Relaxed structures: Ti3TaC2N2

One point defect at a time was put into Ti3TaC2N2: Ti vacancy (next to 6 N); Ta vacancy; H interstitial. The perfect cell has 32 atoms. Its lattice was held, and the atoms relaxed.

A neutral Ti vacancy (next to 6 N) in Ti3TaC2N2 (R-3m), 32-atom cell, relaxed in r2SCAN:
{"group": "R-3m", "cell": {"a": 6.113, "c": 29.897}, "sites": [["C", "6c", 0, 0, 0.1223], ["C", "18h", 0.002, 0.501, 0.1228], ["N", "6c", 0, 0, 0.3729], ["N", "18h", 0.0152, 0.5076, 0.3749], ["Ta", "3b", 0, 0, 0.5], ["Ta", "9d", 0, 0.5, 0.5], ["Ti", "6c", 0, 0, 0.2502], ["Ti", "9e", 0, 0.5, 0], ["Ti", "18h", 0.0063, 0.5032, 0.7466]]}

A neutral Ti vacancy (next to 6 N) in Ti3TaC2N2 (R-3m), 32-atom cell, relaxed in PBEsol:
{"group": "R-3m", "cell": {"a": 6.074, "c": 29.693}, "sites": [["C", "6c", 0, 0, 0.1222], ["C", "18h", 0.002, 0.501, 0.1226], ["N", "6c", 0, 0, 0.373], ["N", "18h", 0.0136, 0.5068, 0.3746], ["Ta", "3b", 0, 0, 0.5], ["Ta", "9d", 0, 0.5, 0.5], ["Ti", "6c", 0, 0, 0.2503], ["Ti", "9e", 0, 0.5, 0], ["Ti", "18h", 0.0058, 0.5029, 0.7465]]}

A neutral Ti vacancy (next to 6 N) in Ti3TaC2N2 (R-3m), 32-atom cell, relaxed in r2SCAN+SOC:
{"group": "R-3m", "cell": {"a": 6.112, "c": 29.892}, "sites": [["C", "6c", 0, 0, 0.1223], ["C", "18h", 0.002, 0.501, 0.1228], ["N", "6c", 0, 0, 0.3729], ["N", "18h", 0.0152, 0.5076, 0.3749], ["Ta", "3b", 0, 0, 0.5], ["Ta", "9d", 0, 0.5, 0.5], ["Ti", "6c", 0, 0, 0.2502], ["Ti", "9e", 0, 0.5, 0], ["Ti", "18h", 0.0063, 0.5032, 0.7466]]}

A neutral Ta vacancy in Ti3TaC2N2 (R-3m), 32-atom cell, relaxed in r2SCAN:
{"group": "R-3m", "cell": {"a": 6.113, "c": 29.897}, "sites": [["C", "6c", 0, 0, 0.3768], ["C", "18h", 0.0072, 0.5036, 0.3781], ["N", "6c", 0, 0, 0.1263], ["N", "18h", 0.0003, 0.5001, 0.1271], ["Ta", "9e", 0, 0.5, 0], ["Ti", "3b", 0, 0, 0.5], ["Ti", "6c", 0, 0, 0.2477], ["Ti", "9d", 0, 0.5, 0.5], ["Ti", "18h", 0.0075, 0.5037, 0.7488]]}

A neutral Ta vacancy in Ti3TaC2N2 (R-3m), 32-atom cell, relaxed in PBEsol:
{"group": "R-3m", "cell": {"a": 6.074, "c": 29.693}, "sites": [["C", "6c", 0, 0, 0.377], ["C", "18h", 0.0051, 0.5026, 0.3779], ["N", "6c", 0, 0, 0.1263], ["N", "18h", 0.0002, 0.5001, 0.1269], ["Ta", "9e", 0, 0.5, 0], ["Ti", "3b", 0, 0, 0.5], ["Ti", "6c", 0, 0, 0.2475], ["Ti", "9d", 0, 0.5, 0.5], ["Ti", "18h", 0.0064, 0.5032, 0.7494]]}

A neutral Ta vacancy in Ti3TaC2N2 (R-3m), 32-atom cell, relaxed in r2SCAN+SOC:
{"group": "R-3m", "cell": {"a": 6.112, "c": 29.892}, "sites": [["C", "6c", 0, 0, 0.3767], ["C", "18h", 0.0073, 0.5037, 0.3781], ["N", "6c", 0, 0, 0.1263], ["N", "18h", 0.0003, 0.5001, 0.1271], ["Ta", "9e", 0, 0.5, 0], ["Ti", "3b", 0, 0, 0.5], ["Ti", "6c", 0, 0, 0.2477], ["Ti", "9d", 0, 0.5, 0.5], ["Ti", "18h", 0.0075, 0.5038, 0.7488]]}

A neutral H interstitial in Ti3TaC2N2 (R-3m), 32-atom cell, relaxed in r2SCAN:
{"group": "R3m", "cell": {"a": 6.113, "c": 29.897}, "sites": [["C", "3a", 0, 0, 0.3816], ["C", "3a", 0, 0, 0.6282], ["C", "9b", 0.0004, 0.5002, 0.3812], ["C", "9b", 0.1667, 0.3335, 0.9601], ["H", "3a", 0, 0, 0.5906], ["N", "3a", 0, 0, 0.1306], ["N", "3a", 0, 0, 0.8768], ["N", "9b", 0.0008, 0.5004, 0.1304], ["N", "9b", 0.0011, 0.5006, 0.877], ["Ta", "3a", 0, 0, 0.0043], ["Ta", "9b", 0.0042, 0.5021, 0.0042], ["Ti", "3a", 0, 0, 0.2521], ["Ti", "3a", 0, 0, 0.504], ["Ti", "3a", 0, 0, 0.7549], ["Ti", "9b", 0.0029, 0.5014, 0.5038], ["Ti", "9b", 0.1674, 0.3349, 0.0884], ["Ti", "9b", 0.1768, 0.3537, 0.5852]]}

A neutral H interstitial in Ti3TaC2N2 (R-3m), 32-atom cell, relaxed in PBEsol:
{"group": "R3m", "cell": {"a": 6.074, "c": 29.693}, "sites": [["C", "3a", 0, 0, 0.3742], ["C", "3a", 0, 0, 0.6201], ["C", "9b", 0.0004, 0.5002, 0.3738], ["C", "9b", 0.1667, 0.3334, 0.9525], ["H", "3a", 0, 0, 0.5815], ["N", "3a", 0, 0, 0.123], ["N", "3a", 0, 0, 0.8693], ["N", "9b", 0.0008, 0.5004, 0.1228], ["N", "9b", 0.0012, 0.5006, 0.8695], ["Ta", "3a", 0, 0, 0.9968], ["Ta", "9b", 0.0035, 0.5017, 0.9967], ["Ti", "3a", 0, 0, 0.2443], ["Ti", "3a", 0, 0, 0.4964], ["Ti", "3a", 0, 0, 0.7478], ["Ti", "9b", 0.0028, 0.5014, 0.4963], ["Ti", "9b", 0.1674, 0.3348, 0.0812], ["Ti", "9b", 0.1763, 0.3526, 0.5775]]}

A neutral H interstitial in Ti3TaC2N2 (R-3m), 32-atom cell, relaxed in r2SCAN+SOC:
{"group": "R3m", "cell": {"a": 6.112, "c": 29.892}, "sites": [["C", "3a", 0, 0, 0.3816], ["C", "3a", 0, 0, 0.6282], ["C", "9b", 0.0004, 0.5002, 0.3811], ["C", "9b", 0.1667, 0.3335, 0.9602], ["H", "3a", 0, 0, 0.5907], ["N", "3a", 0, 0, 0.1306], ["N", "3a", 0, 0, 0.8768], ["N", "9b", 0.0008, 0.5004, 0.1304], ["N", "9b", 0.0011, 0.5006, 0.877], ["Ta", "3a", 0, 0, 0.0043], ["Ta", "9b", 0.0042, 0.5021, 0.0042], ["Ti", "3a", 0, 0, 0.2521], ["Ti", "3a", 0, 0, 0.504], ["Ti", "3a", 0, 0, 0.7549], ["Ti", "9b", 0.0028, 0.5014, 0.5038], ["Ti", "9b", 0.1674, 0.3348, 0.0884], ["Ti", "9b", 0.1768, 0.3537, 0.5852]]}
